Relaxed crystal structures

Mg3NiO4 (Pm-3m), relaxed in r2SCANh:
{"group": "Pm-3m", "cell": {"a": 4.18}, "sites": [["Mg", "3c", 0, 0.5, 0.5], ["Ni", "1a", 0, 0, 0], ["O", "1b", 0.5, 0.5, 0.5], ["O", "3d", 0.5, 0, 0]]}
